Relaxed structures from a DFT study of Zr on Ru's site at the intrinsic stacking fault on (111) in Ru (Fm-3m)

They can include metastable forms, forms that only their symmetry keeps from distorting, and reference structures, such as a clean host or a free molecule. Many lattices were held, and may come from another functional. Learned potentials proposed many of the starting structures, and made any amorphous part.

A periodic cell with the fault and a point defect at one site (131 Ru and 1 Zr atoms), relaxed in r2SCAN:
132
Lattice="8.0307 -4.6366 0 0 9.2731 0 0 0 23.9451" pbc="T T T"
Ru 4.016 -2.319 0.041
Ru 6.691 -2.318 0.044
Ru 0 0 0.043
Ru 2.677 0 0.043
Ru 5.354 0 0.041
Ru 1.338 2.319 0.043
Ru 4.017 2.319 0.044
Ru 6.692 2.318 0.041
Ru 0 4.637 0.041
Ru 2.677 4.637 0.041
Ru 5.353 4.637 0.041
Ru 1.338 6.953 0.044
Ru 5.355 -3.092 2.225
Ru 1.338 -0.772 2.221
Ru 4.012 -0.771 2.218
Ru 6.693 -0.773 2.225
Ru 0 1.545 2.221
Ru 2.676 1.545 2.221
Ru 5.353 1.545 2.225
Ru 1.338 3.86 2.218
Ru 4.014 3.864 2.225
Ru 6.695 3.866 2.218
Ru 0 6.183 2.225
Ru 2.677 6.183 2.225
Ru 6.688 -3.862 4.4
Ru 5.351 -1.544 4.411
Ru 8.027 -1.543 4.4
Ru 1.338 0.773 4.409
Ru 4.019 0.774 4.4
Ru 6.692 0.773 4.421
Ru 2.68 3.094 4.4
Ru 5.357 3.093 4.411
Ru 1.338 5.406 4.411
Ru 4.015 5.409 4.421
Ru -0.001 7.723 4.4
Ru 2.677 7.723 4.4
Ru 6.684 -2.314 6.578
Ru 0.005 0.003 6.58
Ru 2.672 0.003 6.58
Ru 5.354 0.003 6.578
Ru 8.028 -0.001 6.578
Ru 1.338 2.313 6.58
Ru 4.024 2.323 6.578
Ru 6.694 2.316 6.578
Ru 2.68 4.636 6.578
Ru 5.353 4.639 6.578
Ru 1.338 6.945 6.578
Ru 4.013 6.953 6.578
Ru 7.97 -3.056 8.708
Ru 2.737 1.58 8.708
Ru 1.338 8.431 8.708
Ru 5.356 -3.077 8.793
Ru 4 -0.764 8.808
Ru 6.681 -0.781 8.793
Ru 5.352 1.559 8.793
Ru 1.338 3.846 8.808
Ru 4.027 3.855 8.793
Ru 6.708 3.873 8.808
Ru 0.013 6.177 8.793
Ru 2.664 6.177 8.793
Zr 1.338 0.773 10.919
Ru 5.355 -1.546 10.969
Ru 8.012 -1.504 10.965
Ru 4.061 0.768 10.965
Ru 6.692 0.773 10.964
Ru 2.696 3.132 10.965
Ru 5.353 3.09 10.969
Ru 8.004 3.054 10.965
Ru 1.338 5.411 10.969
Ru 4.015 5.409 10.964
Ru 6.647 5.405 10.965
Ru 2.703 7.691 10.965
Ru 5.35 -3.086 13.086
Ru 8.005 -3.076 13.126
Ru 4.006 -0.767 13.074
Ru 6.686 -0.772 13.086
Ru 2.702 1.56 13.126
Ru 5.357 1.55 13.086
Ru 1.338 3.853 13.074
Ru 4.021 3.864 13.086
Ru 6.702 3.869 13.074
Ru 0.003 6.177 13.086
Ru 2.674 6.177 13.086
Ru 1.338 8.471 13.126
Ru 5.354 -1.546 15.239
Ru 1.338 0.773 15.208
Ru 6.692 0.773 15.245
Ru 5.354 3.091 15.239
Ru 1.338 5.409 15.239
Ru 4.015 5.409 15.245
Ru 8.022 -1.537 15.265
Ru 4.027 0.776 15.265
Ru 2.685 3.1 15.265
Ru 8.028 3.08 15.265
Ru 6.681 5.412 15.265
Ru 2.68 7.716 15.265
Ru 6.697 -2.321 17.45
Ru 4.011 2.316 17.45
Ru 1.338 6.96 17.45
Ru 4.014 -2.318 17.453
Ru 0 0 17.457
Ru 2.677 0 17.457
Ru 5.353 0.001 17.453
Ru 1.338 2.319 17.457
Ru 6.694 2.319 17.453
Ru 0 4.635 17.453
Ru 2.677 4.635 17.453
Ru 5.355 4.638 17.453
Ru 5.354 -3.091 19.624
Ru 1.338 -0.772 19.622
Ru 4.016 -0.773 19.619
Ru 6.692 -0.772 19.624
Ru 0.001 1.545 19.622
Ru 2.676 1.545 19.622
Ru 5.354 1.545 19.624
Ru 1.338 3.864 19.619
Ru 4.015 3.864 19.624
Ru 6.692 3.864 19.619
Ru 0 6.182 19.624
Ru 2.677 6.182 19.624
Ru 6.693 -3.863 21.807
Ru 2.676 -1.545 21.807
Ru 5.353 -1.545 21.809
Ru 1.338 0.773 21.805
Ru 4.015 0.773 21.807
Ru 6.692 0.773 21.806
Ru 0 3.09 21.807
Ru 2.677 3.09 21.807
Ru 5.355 3.091 21.809
Ru 1.338 5.408 21.809
Ru 4.015 5.409 21.806
Ru 0.001 7.728 21.807

A periodic cell with the fault and a point defect at one site (131 Ru and 1 Zr atoms), relaxed in r2SCAN:
132
Lattice="8.0307 -4.6366 0 0 9.2731 0 0 0 23.9451" pbc="T T T"
Ru 4.016 -2.317 0.039
Ru 6.693 -2.319 0.039
Ru 0.003 0.002 0.03
Ru 2.677 0 0.036
Ru 5.351 0.002 0.03
Ru 1.338 2.318 0.036
Ru 4.016 2.318 0.036
Ru 6.692 2.318 0.039
Ru 0.001 4.636 0.039
Ru 2.677 4.633 0.03
Ru 5.353 4.636 0.039
Ru 1.338 6.956 0.039
Ru 5.354 -3.091 2.234
Ru 8.027 -3.092 2.208
Ru 4.018 -0.775 2.208
Ru 6.689 -0.771 2.223
Ru 2.677 1.546 2.216
Ru 5.357 1.544 2.208
Ru 1.338 3.868 2.208
Ru 4.016 3.868 2.208
Ru 6.695 3.866 2.223
Ru 0 6.182 2.234
Ru 2.677 6.179 2.223
Ru 1.335 8.498 2.208
Ru 6.691 -3.858 4.405
Ru 5.349 -1.549 4.405
Ru 8.014 -1.536 4.398
Ru 1.342 0.775 4.402
Ru 4.012 0.775 4.402
Ru 6.693 0.779 4.405
Ru 2.677 3.087 4.402
Ru 5.371 3.101 4.398
Ru 1.333 5.407 4.405
Ru 4.021 5.407 4.405
Ru 0.005 7.724 4.405
Ru 2.677 7.708 4.398
Ru 2.677 -0.058 6.503
Ru 1.288 2.347 6.503
Ru 4.066 2.347 6.503
Ru 6.702 -2.306 6.585
Ru 0.028 0.016 6.614
Ru 5.326 0.016 6.614
Ru 8.025 -0.014 6.585
Ru 6.683 2.331 6.585
Ru 2.677 4.605 6.614
Ru 5.36 4.622 6.585
Ru 1.354 6.957 6.585
Ru 4 6.957 6.585
Zr 2.677 1.546 8.734
Ru 5.354 -3.091 8.8
Ru 7.954 -3.101 8.804
Ru 4.062 -0.834 8.804
Ru 6.69 -0.771 8.809
Ru 5.43 1.535 8.804
Ru 1.309 3.935 8.804
Ru 4.045 3.935 8.804
Ru 6.695 3.865 8.809
Ru 0 6.182 8.8
Ru 2.677 6.179 8.809
Ru 1.291 8.439 8.804
Ru 2.677 -1.531 10.962
Ru 5.356 -1.547 10.981
Ru 1.322 0.763 11.017
Ru 4.032 0.763 11.017
Ru 6.694 0.772 10.981
Ru 0.013 3.084 10.962
Ru 2.677 3.11 11.017
Ru 5.341 3.084 10.962
Ru 8.029 3.09 10.981
Ru 1.338 5.412 10.981
Ru 4.015 5.412 10.981
Ru 6.69 5.408 10.981
Ru 5.354 -3.091 13.087
Ru 8.023 -3.087 13.096
Ru 4.015 -0.781 13.096
Ru 6.695 -0.774 13.079
Ru 2.677 1.546 13.084
Ru 5.361 1.55 13.096
Ru 1.331 3.868 13.096
Ru 4.023 3.868 13.096
Ru 6.69 3.862 13.079
Ru 0 6.182 13.087
Ru 2.677 6.185 13.079
Ru 1.338 8.492 13.096
Ru 2.677 -1.541 15.232
Ru 1.331 0.768 15.246
Ru 4.023 0.768 15.246
Ru 0.004 3.089 15.232
Ru 2.677 3.1 15.246
Ru 5.35 3.089 15.232
Ru 6.696 -3.867 15.251
Ru 5.355 -1.541 15.251
Ru 6.689 0.77 15.251
Ru 1.343 5.408 15.251
Ru 4.011 5.408 15.251
Ru -0.001 7.732 15.251
Ru 2.677 0.003 17.449
Ru 5.355 -0.001 17.447
Ru 1.341 2.317 17.449
Ru 4.013 2.317 17.449
Ru 2.677 4.638 17.447
Ru 8.029 4.636 17.447
Ru 4.018 -2.319 17.451
Ru 6.69 -2.32 17.451
Ru 6.694 2.317 17.451
Ru 0 4.639 17.451
Ru 5.353 4.639 17.451
Ru 1.336 6.954 17.451
Ru 5.354 -3.091 19.611
Ru 1.34 -0.773 19.618
Ru 4.014 -0.773 19.618
Ru 6.693 -0.773 19.618
Ru 0.001 1.546 19.618
Ru 2.677 1.546 19.61
Ru 5.353 1.546 19.618
Ru 1.338 3.863 19.618
Ru 4.016 3.863 19.618
Ru 6.691 3.863 19.618
Ru 0 6.182 19.611
Ru 2.677 6.183 19.618
Ru 6.692 -3.863 21.801
Ru 5.353 -1.546 21.801
Ru 8.029 -1.544 21.803
Ru 1.338 0.772 21.802
Ru 4.016 0.772 21.802
Ru 6.693 0.774 21.801
Ru 2.677 3.092 21.802
Ru 5.356 3.092 21.803
Ru 1.337 5.409 21.801
Ru 4.017 5.409 21.801
Ru 0.001 7.727 21.801
Ru 2.677 7.725 21.803

A periodic cell with the fault and a point defect at one site (131 Ru and 1 Zr atoms), relaxed in r2SCAN:
132
Lattice="8.0307 -4.6366 0 0 9.2731 0 0 0 23.9451" pbc="T T T"
Ru 4.012 -2.316 0.038
Ru 6.692 -2.315 0.026
Ru 0 0 0.031
Ru 2.68 -0.001 0.026
Ru 5.354 0 0.049
Ru 1.339 2.322 0.026
Ru 4.019 2.32 0.038
Ru 6.69 2.316 0.026
Ru 0 4.632 0.038
Ru 2.677 4.637 0.049
Ru 5.351 4.635 0.026
Ru 1.341 6.953 0.026
Ru 5.342 -3.084 2.214
Ru 1.333 -0.77 2.216
Ru 4.019 -0.768 2.213
Ru 6.686 -0.772 2.213
Ru 0 1.54 2.216
Ru 5.356 1.54 2.213
Ru 2.689 1.553 2.214
Ru 1.344 3.864 2.213
Ru 4.012 3.869 2.213
Ru 6.697 3.867 2.216
Ru 0 6.168 2.214
Ru 2.674 6.177 2.213
Ru 6.646 -3.837 4.333
Ru 1.385 0.799 4.333
Ru 0 7.674 4.333
Ru 5.347 -1.557 4.41
Ru 2.65 -1.53 4.443
Ru 4.009 0.785 4.41
Ru 6.706 0.772 4.41
Ru 0 3.059 4.443
Ru 2.684 3.079 4.41
Ru 5.381 3.107 4.443
Ru 1.325 5.409 4.41
Ru 4.022 5.421 4.41
Ru 4.017 -2.319 6.591
Ru 6.653 -2.252 6.597
Zr 0 0 6.593
Ru 2.754 0.001 6.597
Ru 5.354 0 6.588
Ru 4.014 2.318 6.591
Ru 6.654 2.251 6.597
Ru 1.378 2.385 6.597
Ru 0 4.638 6.591
Ru 2.677 4.637 6.588
Ru 5.276 4.637 6.597
Ru 1.377 6.887 6.597
Ru 5.38 -3.106 8.792
Ru 3.999 -0.785 8.81
Ru 6.711 -0.781 8.81
Ru 2.651 1.53 8.792
Ru 5.351 1.566 8.81
Ru 1.32 3.856 8.81
Ru 4.032 3.852 8.81
Ru 0 6.212 8.792
Ru 2.679 6.202 8.81
Ru 1.386 -0.8 8.879
Ru 0 1.6 8.879
Ru 6.645 3.836 8.879
Ru 6.688 -3.861 10.982
Ru 2.686 -1.551 10.984
Ru 5.356 -1.547 10.973
Ru 1.343 0.775 10.982
Ru 4.013 0.772 10.973
Ru 6.693 0.775 10.973
Ru 0 3.101 10.984
Ru 2.675 3.09 10.973
Ru 5.345 3.086 10.984
Ru 1.338 5.412 10.973
Ru 4.018 5.409 10.973
Ru 0 7.722 10.982
Ru 5.354 -3.091 13.077
Ru 1.338 -0.772 13.088
Ru 4.018 -0.772 13.079
Ru 6.69 -0.771 13.079
Ru 0 1.545 13.088
Ru 2.677 1.545 13.077
Ru 5.353 1.543 13.079
Ru 1.34 3.866 13.079
Ru 4.013 3.864 13.079
Ru 6.693 3.864 13.088
Ru 0 6.182 13.077
Ru 2.678 6.179 13.079
Ru 6.692 -3.863 15.244
Ru 2.678 -1.546 15.235
Ru 5.351 -1.545 15.242
Ru 1.339 0.773 15.244
Ru 4.017 0.775 15.242
Ru 6.693 0.77 15.242
Ru 0 3.093 15.235
Ru 2.68 3.091 15.242
Ru 5.353 3.09 15.235
Ru 1.337 5.407 15.242
Ru 4.014 5.412 15.242
Ru 0 7.727 15.244
Ru 4.017 -2.319 17.441
Ru 6.693 -2.319 17.443
Ru 0 0 17.44
Ru 2.676 0 17.443
Ru 5.354 0 17.441
Ru 1.338 2.318 17.443
Ru 4.013 2.317 17.441
Ru 6.692 2.319 17.443
Ru 0 4.639 17.441
Ru 2.677 4.637 17.441
Ru 5.354 4.636 17.443
Ru 1.338 6.955 17.443
Ru 5.352 -3.09 19.611
Ru 1.339 -0.773 19.613
Ru 4.016 -0.772 19.612
Ru 6.691 -0.773 19.612
Ru 0 1.547 19.613
Ru 2.679 1.547 19.611
Ru 5.354 1.545 19.612
Ru 1.339 3.864 19.612
Ru 4.015 3.864 19.612
Ru 6.691 3.863 19.613
Ru 0 6.18 19.611
Ru 2.677 6.181 19.612
Ru 6.693 -3.864 21.797
Ru 2.676 -1.545 21.795
Ru 5.355 -1.546 21.799
Ru 1.338 0.773 21.797
Ru 4.014 0.772 21.799
Ru 6.692 0.774 21.799
Ru 0 3.09 21.795
Ru 2.676 3.09 21.799
Ru 5.355 3.092 21.795
Ru 1.338 5.411 21.799
Ru 4.016 5.409 21.799
Ru 0 7.728 21.797

A periodic cell with the fault and a point defect at one site (131 Ru and 1 Zr atoms), relaxed in r2SCAN:
132
Lattice="8.0307 -4.6366 0 0 9.2731 0 0 0 23.9451" pbc="T T T"
Ru 6.7 -2.307 0.035
Ru 8.025 -0.013 0.035
Ru 6.684 2.33 0.035
Ru 5.36 4.624 0.035
Ru 1.353 6.956 0.035
Ru 4.001 6.956 0.035
Ru 0.028 0.016 0.064
Ru 5.325 0.016 0.064
Ru 2.677 4.604 0.064
Ru 5.354 -3.091 2.229
Ru 7.951 -3.091 2.229
Ru 4.055 -0.842 2.229
Ru 6.693 -0.773 2.229
Zr 2.677 1.546 2.227
Ru 5.433 1.546 2.229
Ru 1.298 3.932 2.229
Ru 4.056 3.932 2.229
Ru 6.691 3.863 2.229
Ru 0 6.182 2.229
Ru 2.677 6.183 2.229
Ru 1.299 8.431 2.229
Ru 2.677 -1.514 4.403
Ru 5.359 -1.531 4.43
Ru 6.682 0.761 4.43
Ru 0.027 3.075 4.403
Ru 5.327 3.075 4.403
Ru 8.026 3.106 4.43
Ru 1.354 5.406 4.43
Ru 4 5.406 4.43
Ru 6.703 5.398 4.43
Ru 1.294 0.747 4.501
Ru 4.06 0.747 4.501
Ru 2.677 3.143 4.501
Ru 4.021 -2.319 6.607
Ru 6.688 -2.323 6.607
Ru 2.677 0.006 6.609
Ru 5.368 -0.008 6.607
Ru 1.344 2.315 6.609
Ru 4.01 2.315 6.609
Ru 6.696 2.314 6.607
Ru 0.002 4.642 6.607
Ru 5.352 4.642 6.607
Ru 8.017 4.629 6.607
Ru 2.677 4.653 6.607
Ru 1.333 6.954 6.607
Ru 5.354 -3.091 8.795
Ru 8.028 -3.09 8.818
Ru 4.016 -0.776 8.818
Ru 6.695 -0.774 8.807
Ru 2.677 1.546 8.813
Ru 5.357 1.547 8.818
Ru 1.336 3.866 8.818
Ru 4.018 3.866 8.818
Ru 6.69 3.862 8.807
Ru 0 6.182 8.795
Ru 2.677 6.185 8.807
Ru 1.338 8.497 8.818
Ru 6.691 -3.864 10.968
Ru 2.677 -1.545 10.972
Ru 5.355 -1.546 10.968
Ru 1.338 0.773 10.97
Ru 4.016 0.773 10.97
Ru 6.693 0.772 10.968
Ru 0.001 3.091 10.972
Ru 2.677 3.092 10.97
Ru 5.353 3.091 10.972
Ru 1.338 5.41 10.968
Ru 4.016 5.41 10.968
Ru -0.001 7.727 10.968
Ru 5.354 -3.091 13.07
Ru 1.338 -0.772 13.074
Ru 4.016 -0.772 13.074
Ru 6.692 -0.773 13.072
Ru 0 1.545 13.074
Ru 2.677 1.546 13.075
Ru 5.354 1.545 13.074
Ru 1.339 3.864 13.074
Ru 4.015 3.864 13.074
Ru 6.692 3.864 13.072
Ru 0 6.182 13.07
Ru 2.677 6.182 13.072
Ru 6.692 -3.862 15.232
Ru 5.353 -1.546 15.232
Ru 8.028 -1.544 15.232
Ru 1.337 0.772 15.232
Ru 4.017 0.772 15.232
Ru 6.692 0.774 15.232
Ru 2.677 3.092 15.232
Ru 5.357 3.093 15.232
Ru 1.337 5.409 15.232
Ru 4.017 5.409 15.232
Ru 0.001 7.727 15.232
Ru 2.677 7.724 15.232
Ru 4.015 -2.318 17.435
Ru 6.693 -2.318 17.435
Ru 0.001 0 17.431
Ru 2.677 0.001 17.435
Ru 5.353 0 17.431
Ru 1.339 2.318 17.435
Ru 4.015 2.318 17.435
Ru 6.692 2.318 17.435
Ru 0.001 4.636 17.435
Ru 2.677 4.636 17.431
Ru 5.353 4.636 17.435
Ru 1.339 6.956 17.435
Ru 5.354 -3.091 19.62
Ru 8.027 -3.093 19.596
Ru 4.019 -0.775 19.596
Ru 6.689 -0.771 19.608
Ru 2.677 1.546 19.601
Ru 5.357 1.543 19.596
Ru 1.339 3.868 19.596
Ru 4.015 3.868 19.596
Ru 6.696 3.866 19.608
Ru 0 6.182 19.62
Ru 2.677 6.178 19.608
Ru 1.335 8.499 19.596
Ru 6.687 -3.858 21.789
Ru 5.352 -1.553 21.789
Ru 8.018 -1.538 21.79
Ru 1.345 0.776 21.79
Ru 4.009 0.776 21.79
Ru 6.698 0.778 21.789
Ru 2.677 3.084 21.79
Ru 5.366 3.098 21.79
Ru 1.331 5.411 21.789
Ru 4.023 5.411 21.789
Ru 0.002 7.72 21.789
Ru 2.677 7.713 21.79
Ru 2.677 -0.053 23.904
Ru 1.292 2.345 23.904
Ru 4.062 2.345 23.904

A periodic cell with the fault and a point defect at one site (131 Ru and 1 Zr atoms), relaxed in r2SCAN:
132
Lattice="8.0307 -4.6366 0 0 9.2731 0 0 0 23.9451" pbc="T T T"
Ru 4.015 -2.318 0.044
Ru 6.654 -2.252 0.044
Zr 0 0 0.044
Ru 2.754 0 0.044
Ru 5.354 0 0.044
Ru 4.015 2.318 0.044
Ru 6.654 2.252 0.044
Ru 1.377 2.385 0.044
Ru 0 4.637 0.044
Ru 2.677 4.637 0.044
Ru 5.277 4.637 0.044
Ru 1.377 6.888 0.044
Ru 5.382 -3.108 2.212
Ru 4.006 -0.786 2.239
Ru 6.708 -0.775 2.239
Ru 2.648 1.529 2.212
Ru 5.348 1.56 2.239
Ru 1.323 3.862 2.239
Ru 4.025 3.851 2.239
Ru 0 6.215 2.212
Ru 2.683 6.197 2.239
Ru 1.387 -0.801 2.314
Ru 0 1.602 2.314
Ru 6.644 3.836 2.314
Ru 6.699 -3.868 4.435
Ru 2.688 -1.552 4.437
Ru 5.357 -1.539 4.435
Ru 1.332 0.769 4.435
Ru 4.019 0.767 4.435
Ru 6.686 0.772 4.435
Ru 0 3.104 4.437
Ru 2.674 3.097 4.435
Ru 5.343 3.085 4.437
Ru 1.345 5.409 4.435
Ru 4.011 5.404 4.435
Ru 0 7.735 4.435
Ru 4.019 -2.32 6.6
Ru 6.69 -2.316 6.613
Ru 0 0 6.607
Ru 2.68 0.001 6.613
Ru 5.354 0 6.588
Ru 1.341 2.321 6.613
Ru 4.012 2.316 6.6
Ru 6.692 2.315 6.613
Ru 0 4.64 6.6
Ru 2.677 4.637 6.588
Ru 5.35 4.638 6.613
Ru 1.339 6.951 6.613
Ru 5.357 -3.093 8.811
Ru 1.339 -0.773 8.807
Ru 4.014 -0.772 8.807
Ru 6.692 -0.775 8.807
Ru 0 1.546 8.807
Ru 2.674 1.544 8.811
Ru 5.355 1.546 8.807
Ru 1.338 3.862 8.807
Ru 4.017 3.865 8.807
Ru 6.692 3.864 8.807
Ru 0 6.185 8.811
Ru 2.675 6.183 8.807
Ru 6.692 -3.864 10.966
Ru 2.678 -1.546 10.963
Ru 5.354 -1.545 10.965
Ru 1.339 0.773 10.966
Ru 4.016 0.772 10.965
Ru 6.691 0.773 10.965
Ru 0 3.092 10.963
Ru 2.676 3.092 10.965
Ru 5.353 3.09 10.963
Ru 1.34 5.409 10.965
Ru 4.015 5.408 10.965
Ru 0 7.727 10.966
Ru 5.353 -3.09 13.07
Ru 1.339 -0.773 13.068
Ru 4.016 -0.772 13.068
Ru 6.691 -0.773 13.068
Ru 0 1.546 13.068
Ru 2.678 1.546 13.07
Ru 5.354 1.545 13.068
Ru 1.34 3.864 13.068
Ru 4.015 3.865 13.068
Ru 6.692 3.864 13.068
Ru 0 6.181 13.07
Ru 2.676 6.181 13.068
Ru 6.692 -3.864 15.227
Ru 2.674 -1.544 15.223
Ru 5.355 -1.546 15.227
Ru 1.339 0.773 15.227
Ru 4.014 0.772 15.227
Ru 6.692 0.775 15.227
Ru 0 3.088 15.223
Ru 2.675 3.09 15.227
Ru 5.357 3.093 15.223
Ru 1.338 5.411 15.227
Ru 4.017 5.408 15.227
Ru 0 7.728 15.227
Ru 4.012 -2.316 17.434
Ru 6.692 -2.315 17.421
Ru 0 0 17.427
Ru 2.68 -0.001 17.421
Ru 5.354 0 17.446
Ru 1.339 2.322 17.421
Ru 4.019 2.32 17.434
Ru 6.69 2.316 17.421
Ru 0 4.633 17.434
Ru 2.677 4.637 17.446
Ru 5.35 4.635 17.421
Ru 1.341 6.952 17.421
Ru 5.343 -3.085 19.597
Ru 1.332 -0.769 19.599
Ru 4.019 -0.767 19.599
Ru 6.686 -0.772 19.599
Ru 0 1.538 19.599
Ru 5.357 1.539 19.599
Ru 2.688 1.552 19.597
Ru 1.345 3.864 19.599
Ru 4.011 3.869 19.599
Ru 6.699 3.868 19.599
Ru 0 6.169 19.597
Ru 2.674 6.176 19.599
Ru 6.644 -3.836 21.719
Ru 1.387 0.801 21.719
Ru 0 7.671 21.719
Ru 5.348 -1.56 21.795
Ru 2.648 -1.529 21.822
Ru 4.006 0.786 21.795
Ru 6.708 0.775 21.795
Ru 0 3.058 21.822
Ru 2.683 3.076 21.795
Ru 5.382 3.108 21.822
Ru 1.323 5.411 21.795
Ru 4.025 5.422 21.795
